Relaxed surfaces of Ba2PdSi2Ge (Pmm2)

Miller indices refer to the conventional cell with roughly a = 4.1 Å, b = 5.0 Å, c = 7.6 Å. A slab's termination, or an adsorbate's site, needn't be the most stable one. Unless it was free, the lattice is the bulk crystal's, which may come from another functional.

A (111) slab (6 Ba, 3 Ge, 3 Pd and 6 Si atoms), relaxed in RPBE with the first 10 atoms held:
18
Lattice="6.6211 0 0 2.6689 8.3156 0 0 0 22.791" pbc="T T F"
Ge 3.503 5.907 6.703
Pd 1.923 1.807 7.055
Ba 5.423 2.894 7.123
Ba 6.772 7.06 7.065
Si 2.097 4.152 7.678
Si 3.334 8.149 7.664
Pd 5.928 0.464 9.64
Ge 7.263 4.695 9.671
Ba 2.618 1.613 10.127
Ba 3.952 5.79 10.135
Si 5.965 2.733 10.636
Si 7.287 7.038 10.704
Ge 4.534 3.374 12.632
Pd 5.944 7.494 12.675
Ba 6.473 0.353 13.256
Ba 7.82 4.492 13.27
Si 3.149 1.509 13.431
Si 4.52 5.709 13.416

A (111) slab with CO added as an adsorbate (6 Ba, 1 C, 3 Ge, 1 O, 3 Pd and 6 Si atoms), relaxed in RPBE with the first 10 atoms held:
20
Lattice="6.6211 0 0 2.6689 8.3156 0 0 0 22.791" pbc="T T F"
Si 3.14 1.505 6.871
Si 4.519 5.713 6.88
Ba 7.812 4.489 7.022
Ba 6.459 0.351 7.065
Pd 5.943 7.491 7.646
Ge 4.524 3.376 7.659
Si 7.263 7.005 9.64
Si 5.928 2.751 9.681
Ba 2.618 1.613 10.164
Ba 3.952 5.79 10.156
Ge 7.277 4.667 10.585
Pd 5.903 0.455 10.676
Si 2.087 4.112 12.585
Si 3.382 8.214 12.595
Ba 5.44 2.91 13.232
Ba 6.828 7.047 13.323
Ge 3.524 5.921 13.521
Pd 2.014 1.791 13.574
C 3.153 1.393 15.079
O 4.212 0.937 15.404
